Monoclinic Fr6H2BrCl3 from first principles

This crystal was derived from Fr3HCl2 (P-3m1; itself a constructed crystal) by replacing 25% of the Cl by Br in an ordered pattern.

Method
Structure relaxed by r2SCAN in a DFT program. Relaxed separately: the hybrid HSE06, PBEsol and the hybrid PBE0+SOC.

Computing times, on virtual CPUs of a shared AMD EPYC server
Method | k-points | One run
r2SCAN | 5×5×5 | 3.3 min on 2 CPUs
PBEsol | 5×5×5 | 2 min on 2 CPUs
PBE0+SOC | 3×3×3 | 8.3 min on 16 CPUs
HSE06 | 3×3×3 | 91 s on 4 CPUs
One run is the wall time to compute the 12-atom cell from scratch, at fixed geometry with those k-points, plus any analysis of its bands, orbitals and charges, which differs between methods. Semilocal runs correct the energies, forces and stresses of PBE0+SOC and HSE06 for a coarse k-mesh, and a single run's time leaves them out.

The formation energy's elemental references include the Br2 molecule. PBE0 is a global hybrid on PBE. PBE0 typically makes a semiconductor's gap 0.5 eV too wide. The HSE06 k-mesh is coarse, which can put its gap about 0.05 eV off.

Structure
The crystal is monoclinic (Cm). Its primitive cell in extended XYZ format, in Å:
12
Lattice="-4.9445 0 0 0 8.5675 -0.0002 2.4722 -4.2835 -12.2435" pbc="T T T"
H -2.472 4.27 -6.178
H 0 0.016 -6.129
Br -2.472 7.138 -2.165
Cl 0 2.857 -2.165
Cl 0 -2.842 -9.998
Cl -2.472 1.415 -10.096
Fr -2.472 -4.219 -12.145
Fr 0 -0.066 -12.214
Fr -2.472 -1.395 -7.885
Fr 0 2.824 -7.95
Fr 0 5.642 -4.427
Fr -2.472 1.497 -4.353

Properties
Band gap (eV): r2SCAN gives 3.03, HSE06 gives 3.55, PBEsol gives 2.55, PBE0+SOC gives 4.27
Formation energy (eV/atom): r2SCAN gives −1.480, HSE06 gives −1.343, PBEsol gives −1.294
Volume per atom (Å³): r2SCAN gives 43.22, HSE06 gives 43.90, PBEsol gives 40.94, PBE0+SOC gives 43.59
Bulk modulus (GPa): PBEsol gives 11
Harmonic-mean electron mass (m_e): r2SCAN gives 0.441, HSE06 gives 0.434, PBEsol gives 0.413
Long-wavelength refractive index: r2SCAN gives 1.62, PBEsol gives 1.70
Shear modulus (GPa): PBEsol gives 6

In r2SCAN the gap is indirect; the valence edge is mainly H s; the conduction edge is mainly Fr s.

Stability
At 0 K, r2SCAN finds a vibration that is very soft or unstable.